Relaxed crystal structures

Ag2TeO3 (P21/c), relaxed in r2SCAN:
{"group": "P2_1/c", "cell": {"a": 4.912, "b": 10.467, "c": 7.149, "beta": 93.43}, "sites": [["Ag", "4e", 0.2635, 0.0737, 0.3861], ["Ag", "4e", 0.2625, 0.7521, 0.8867], ["Te", "4e", 0.2427, 0.0978, 0.8642], ["O", "4e", 0.1409, 0.611, 0.6277], ["O", "4e", 0.2424, 0.531, 0.1799], ["O", "4e", 0.2753, 0.2377, 0.6997]]}

Ag2TeO3 (P21/c), relaxed in HSEsol:
{"group": "P2_1/c", "cell": {"a": 4.883, "b": 10.554, "c": 6.973, "beta": 92.4}, "sites": [["Ag", "4e", 0.2492, 0.0715, 0.3811], ["Ag", "4e", 0.2561, 0.763, 0.8613], ["Te", "4e", 0.2481, 0.1003, 0.8712], ["O", "4e", 0.1342, 0.6104, 0.6179], ["O", "4e", 0.2544, 0.5233, 0.1802], ["O", "4e", 0.2788, 0.2403, 0.7084]]}

Na2TeO3 (P21/c), relaxed in r2SCAN:
{"group": "P2_1/c", "cell": {"a": 4.937, "b": 10.231, "c": 6.84, "beta": 91.95}, "sites": [["Na", "4e", 0.2435, 0.2468, 0.4051], ["Na", "4e", 0.2549, 0.5866, 0.8589], ["Te", "4e", 0.2387, 0.5825, 0.3327], ["O", "4e", 0.14, 0.0954, 0.1501], ["O", "4e", 0.2511, 0.0631, 0.6645], ["O", "4e", 0.2719, 0.7164, 0.145]]}

BaZn2O3 (Pna21), relaxed in r2SCAN:
{"group": "Pna2_1", "cell": {"a": 6.083, "b": 10.507, "c": 5.545}, "sites": [["Ba", "4a", 0.2027, 0.0266, 0], ["Zn", "4a", 0.1299, 0.69, 0.0144], ["Zn", "4a", 0.1911, 0.3342, 0.0116], ["O", "4a", 0.0751, 0.734, 0.3569], ["O", "4a", 0.1612, 0.304, 0.359], ["O", "4a", 0.2427, 0.0156, 0.4856]]}
